Relaxed structures: Fm-3m KCl(100) on R-3m LiRhO2(0001)

5 cells of KCl(100) on 12 of LiRhO2(0001), with [001] along [2-1-10]; the film is strained by +1.1% and −2.8% in the plane and +0.5% along its normal. The learned potential PET-MAD placed the film on the substrate, for up to three pairs of terminations. DFT then relaxed up to 6 Å on each side of the interface, with the rest of the substrate held and the rest of the film rigid, and the same atoms of each slab alone.

The interface (30 Cl, 30 K, 48 Li, 96 O and 48 Rh atoms), relaxed in r2SCAN+rVV10:
252
Lattice="3.0343 5.2556 0 -15.1716 5.2556 0 0 0 50.4" pbc="T T F"
Li -9.103 3.55 7.46
Li -6.069 3.55 7.46
Li -3.034 3.55 7.46
Li 0 3.55 7.46
Li -12.137 8.806 7.46
Li -9.103 8.806 7.46
O -7.587 2.678 8.233
O -4.553 2.678 8.233
O -1.518 2.678 8.233
O 1.516 2.678 8.233
O -10.621 7.934 8.233
O -7.587 7.934 8.233
O -12.139 5.221 8.304
O -9.104 5.221 8.304
O -6.07 5.221 8.304
O -3.036 5.221 8.304
O -0.001 5.221 8.304
O -12.139 10.477 8.304
Rh -3.036 1.746 9.323
Rh -0.002 1.746 9.323
Rh -12.139 7.002 9.323
Rh -9.105 7.002 9.323
Rh -6.07 7.002 9.323
Rh -3.036 7.002 9.323
Rh -10.622 4.392 9.394
Rh -7.587 4.392 9.394
Rh -4.553 4.392 9.394
Rh -1.519 4.392 9.394
Rh 1.516 4.392 9.394
Rh -10.622 9.648 9.394
O -1.52 0.913 10.427
O -13.657 6.169 10.427
O -10.623 6.169 10.427
O -7.589 6.169 10.427
O -4.554 6.169 10.427
O -1.52 6.169 10.427
O -9.104 3.472 10.46
O -6.07 3.472 10.46
O -3.035 3.472 10.46
O -0.001 3.472 10.46
O -12.138 8.728 10.46
O -9.104 8.728 10.46
Li -7.582 2.633 11.672
Li -4.548 2.633 11.672
Li -1.514 2.633 11.672
Li 1.521 2.633 11.672
Li -15.166 5.253 11.69
Li -12.132 5.253 11.69
Li -9.098 5.253 11.69
Li -6.063 5.253 11.69
Li -3.029 5.253 11.69
Li 0.005 5.253 11.69
Li -10.617 7.888 11.672
Li -7.582 7.888 11.672
O -3.034 1.752 12.907
O 0 1.752 12.907
O -10.62 4.38 12.907
O -7.586 4.38 12.907
O -4.552 4.38 12.907
O -1.517 4.38 12.907
O 1.517 4.38 12.907
O -12.137 7.008 12.907
O -9.103 7.008 12.907
O -6.069 7.008 12.907
O -3.034 7.008 12.907
O -10.62 9.635 12.907
Rh -1.517 0.876 13.992
Rh -9.103 3.504 13.992
Rh -6.069 3.504 13.992
Rh -3.034 3.504 13.992
Rh 0 3.504 13.992
Rh -13.654 6.131 13.992
Rh -10.62 6.131 13.992
Rh -7.586 6.132 13.992
Rh -4.552 6.131 13.992
Rh -1.517 6.131 13.992
Rh -12.137 8.759 13.992
Rh -9.103 8.759 13.992
O 0 0 15.077
O -7.586 2.628 15.077
O -4.551 2.628 15.077
O -1.517 2.628 15.077
O 1.517 2.628 15.077
O -12.137 5.256 15.077
O -9.103 5.256 15.077
O -6.069 5.256 15.077
O -3.034 5.256 15.077
O 0 5.256 15.077
O -10.62 7.883 15.077
O -7.586 7.883 15.077
Li -3.034 1.752 16.321
Li 0 1.752 16.321
Li -10.62 4.38 16.321
Li -7.586 4.38 16.321
Li -4.552 4.38 16.321
Li -1.517 4.38 16.321
Li 1.517 4.38 16.321
Li -12.137 7.008 16.321
Li -9.103 7.008 16.321
Li -6.069 7.008 16.321
Li -3.034 7.008 16.321
Li -10.62 9.635 16.321
O -1.517 0.876 17.565
O -9.103 3.504 17.565
O -6.069 3.504 17.565
O -3.034 3.504 17.565
O 0 3.504 17.565
O -13.654 6.131 17.565
O -10.62 6.131 17.565
O -7.586 6.132 17.565
O -4.552 6.131 17.565
O -1.517 6.131 17.565
O -12.137 8.759 17.565
O -9.103 8.759 17.565
Rh 0 0 18.65
Rh -7.586 2.628 18.65
Rh -4.551 2.628 18.65
Rh -1.517 2.628 18.65
Rh 1.517 2.628 18.65
Rh -12.137 5.256 18.65
Rh -9.103 5.256 18.65
Rh -6.069 5.256 18.65
Rh -3.034 5.256 18.65
Rh 0 5.256 18.65
Rh -10.62 7.883 18.65
Rh -7.586 7.883 18.65
O -3.034 1.752 19.735
O 0 1.752 19.735
O -10.62 4.38 19.735
O -7.586 4.38 19.735
O -4.552 4.38 19.735
O -1.517 4.38 19.735
O 1.517 4.38 19.735
O -12.137 7.008 19.735
O -9.103 7.008 19.735
O -6.069 7.008 19.735
O -3.034 7.008 19.735
O -10.62 9.635 19.735
Li -1.54 6.15 20.941
Li -1.522 0.889 20.954
Li -9.118 3.495 20.996
Li -6.093 3.498 20.971
Li -3.036 3.502 20.955
Li 0.01 3.502 20.973
Li -10.621 6.128 20.984
Li -7.585 6.117 20.97
Li -4.554 6.146 20.953
Li -13.64 6.15 20.977
Li -12.124 8.756 20.998
Li -9.087 8.753 21.001
O -7.589 2.63 22.206
O -4.561 2.617 22.174
O -1.516 2.638 22.178
O 1.534 2.657 22.236
O -6.111 5.22 22.205
O -3.048 5.24 22.179
O 0.029 5.225 22.218
O -7.587 7.923 22.227
O -9.101 5.223 22.26
O -12.118 5.257 22.28
O -10.618 7.923 22.254
O -12.123 10.489 22.263
Rh -3.037 1.742 23.249
Rh 0 1.758 23.285
Rh -7.591 4.36 23.328
Rh -4.562 4.373 23.262
Rh -1.523 4.389 23.271
Rh 1.519 4.397 23.336
Rh -12.125 7.017 23.341
Rh -9.099 6.998 23.299
Rh -6.078 6.981 23.276
Rh -3.035 6.979 23.261
Rh -10.606 4.392 23.374
Rh -10.606 9.665 23.357
O -3.049 3.497 24.313
O -7.568 6.116 24.327
O -4.56 6.114 24.319
O -1.513 6.141 24.336
O -1.526 0.928 24.353
O -6.029 3.445 24.392
O -0.048 3.491 24.381
O -13.671 6.191 24.401
O -10.607 6.197 24.427
O -9.069 8.723 24.397
O -9.11 3.411 24.472
O -12.129 8.753 24.468
Li -4.481 7.784 25.23
Li -4.449 2.544 25.285
Li -1.639 2.619 25.257
Li 1.457 2.681 25.265
Li -7.788 7.622 25.336
Li -10.509 8.11 25.335
K -0.304 0.254 26.617
K -5.699 5.001 26.57
K -1.459 5.143 26.978
Cl -2.964 2.479 27.246
Cl -8.228 6.433 27.441
Cl -3.926 7.415 27.408
Cl -9.949 9.359 27.439
Cl 1.026 3.047 27.466
K -9.619 3.793 27.453
K -11.526 6.709 27.535
Cl -1.488 5.231 30.299
Cl -0.343 0.895 30.43
K -3.001 2.602 30.365
Cl -5.642 4.354 30.401
K -4.101 6.955 30.441
K 1.152 3.55 30.469
K -12.859 4.566 30.498
K -8.294 5.947 30.499
Cl -11.258 7.152 30.5
Cl -6.853 8.616 30.456
K -0.261 1.048 33.563
Cl -2.992 2.625 33.563
Cl 1.256 3.676 33.563
K -5.723 4.202 33.563
Cl -12.702 4.727 33.563
K -1.475 5.253 33.563
Cl -8.454 5.778 33.563
Cl -4.206 6.829 33.563
K -11.185 7.355 33.563
K -6.937 8.406 33.563
Cl -0.261 1.048 36.698
K -2.992 2.625 36.698
K 1.256 3.676 36.698
Cl -5.723 4.202 36.698
K -12.702 4.727 36.698
Cl -1.475 5.253 36.698
K -8.454 5.778 36.698
K -4.206 6.829 36.698
Cl -11.185 7.355 36.698
Cl -6.937 8.406 36.698
K -0.252 1.049 39.828
Cl -2.988 2.628 39.83
Cl 1.26 3.679 39.83
K -5.714 4.203 39.828
Cl -12.697 4.73 39.83
K -1.466 5.254 39.828
Cl -8.449 5.781 39.83
Cl -4.201 6.832 39.83
K -11.176 7.356 39.828
K -6.928 8.407 39.828
K -2.991 2.623 42.929
K 1.257 3.674 42.929
K -12.701 4.725 42.929
K -8.453 5.776 42.929
K -4.205 6.827 42.929
Cl -0.262 1.046 42.956
Cl -5.723 4.2 42.956
Cl -1.475 5.251 42.956
Cl -11.185 7.353 42.956
Cl -6.937 8.404 42.956

The strained slab of Fm-3m KCl(100) alone (30 Cl and 30 K atoms), relaxed in r2SCAN+rVV10:
60
Lattice="3.0343 5.2556 0 -15.1716 5.2556 0 0 0 28.8" pbc="T T F"
K -0.259 1.044 6.606
Cl -2.988 2.63 6.583
Cl 1.259 3.673 6.579
K -5.715 4.21 6.606
Cl -12.7 4.729 6.576
K -1.469 5.256 6.601
Cl -8.45 5.782 6.576
Cl -4.203 6.839 6.579
K -11.169 7.352 6.599
K -6.938 8.411 6.603
Cl -0.255 1.051 9.703
K -2.986 2.626 9.706
K 1.267 3.681 9.699
Cl -5.721 4.204 9.703
K -12.695 4.731 9.701
Cl -1.471 5.254 9.703
K -8.447 5.776 9.703
K -4.202 6.828 9.7
Cl -11.178 7.357 9.7
Cl -6.935 8.408 9.701
K -0.258 1.054 12.832
Cl -2.989 2.63 12.832
Cl 1.259 3.681 12.832
K -5.72 4.207 12.832
Cl -12.699 4.732 12.832
K -1.472 5.258 12.832
Cl -8.451 5.784 12.832
Cl -4.203 6.835 12.832
K -11.182 7.36 12.832
K -6.934 8.411 12.832
Cl -0.258 1.054 15.967
K -2.989 2.63 15.967
K 1.259 3.681 15.967
Cl -5.72 4.207 15.967
K -12.699 4.732 15.967
Cl -1.472 5.258 15.967
K -8.451 5.784 15.967
K -4.203 6.835 15.967
Cl -11.182 7.36 15.967
Cl -6.934 8.411 15.967
K -0.249 1.055 19.097
Cl -2.985 2.633 19.098
Cl 1.263 3.684 19.098
K -5.711 4.208 19.097
Cl -12.695 4.735 19.098
K -1.463 5.259 19.097
Cl -8.447 5.786 19.098
Cl -4.198 6.837 19.098
K -11.173 7.362 19.097
K -6.925 8.413 19.097
Cl -0.259 1.052 22.224
K -2.988 2.628 22.198
K 1.26 3.679 22.198
Cl -5.721 4.205 22.224
K -12.698 4.73 22.198
Cl -1.473 5.256 22.224
K -8.45 5.781 22.198
K -4.202 6.832 22.198
Cl -11.182 7.359 22.224
Cl -6.934 8.41 22.224
